Relaxed crystal structures

Sr2Al2SiO7 (P21), relaxed in r2SCAN:
{"group": "P2_1", "cell": {"a": 5.268, "b": 7.836, "c": 7.846, "beta": 89.62}, "sites": [["Sr", "2a", 0.0042, 0, 0.0976], ["Sr", "2a", 0.0164, 0.6779, 0.4224], ["Al", "2a", 0.4669, 0.4763, 0.6074], ["Al", "2a", 0.499, 0.3344, 0.2466], ["Si", "2a", 0.4571, 0.1924, 0.8915], ["O", "2a", 0.2077, 0.9774, 0.388], ["O", "2a", 0.2392, 0.6932, 0.1045], ["O", "2a", 0.3141, 0.6655, 0.6788], ["O", "2a", 0.3186, 0.42, 0.4139], ["O", "2a", 0.3196, 0.2529, 0.0718], ["O", "2a", 0.3274, 0.0066, 0.8467], ["O", "2a", 0.3386, 0.3222, 0.7499]]}

Y2Be2SiO7 (P-421m), relaxed in r2SCAN:
{"group": "P-42_1m", "cell": {"a": 7.285, "c": 4.754}, "sites": [["Y", "4e", 0.3409, 0.1591, 0.5068], ["Si", "2a", 0, 0, 0], ["Be", "4e", 0.1369, 0.3631, 0.9593], ["O", "2c", 0.5, 0, 0.1814], ["O", "4e", 0.1416, 0.3584, 0.2913], ["O", "8f", 0.0814, 0.1625, 0.8007]]}

Y2Be2ZrO7 (P-421m), relaxed in r2SCAN:
{"group": "P-42_1m", "cell": {"a": 7.563, "c": 4.942}, "sites": [["Y", "4e", 0.3331, 0.1669, 0.4851], ["Zr", "2a", 0, 0, 0], ["Be", "4e", 0.1358, 0.3642, 0.9143], ["O", "2c", 0.5, 0, 0.2032], ["O", "4e", 0.1589, 0.3411, 0.2311], ["O", "8f", 0.0796, 0.1809, 0.744]]}

La2Be2ZrO7 (P-421m), relaxed in r2SCAN:
{"group": "P-42_1m", "cell": {"a": 7.867, "c": 5.039}, "sites": [["La", "4e", 0.339, 0.161, 0.5], ["Zr", "2a", 0, 0, 0], ["Be", "4e", 0.132, 0.368, 0.9368], ["O", "2c", 0.5, 0, 0.1747], ["O", "4e", 0.1508, 0.3492, 0.2507], ["O", "8f", 0.0777, 0.1856, 0.7714]]}

Y2Be2ZrO7 (C2/c), relaxed in r2SCAN:
{"group": "C2/c", "cell": {"a": 9.499, "b": 5.087, "c": 13.581, "beta": 124.81}, "sites": [["Y", "8f", 0.3, 0.4954, 0.1374], ["Zr", "4a", 0, 0, 0], ["Be", "8f", 0.4709, 1.0017, 0.1433], ["O", "8f", 0.2536, 0.0058, 0.0518], ["O", "8f", 1.0427, 0.1906, 0.1641], ["O", "8f", 0.0571, 0.6604, 0.0905], ["O", "4e", 0, 0.6815, 0.25]]}
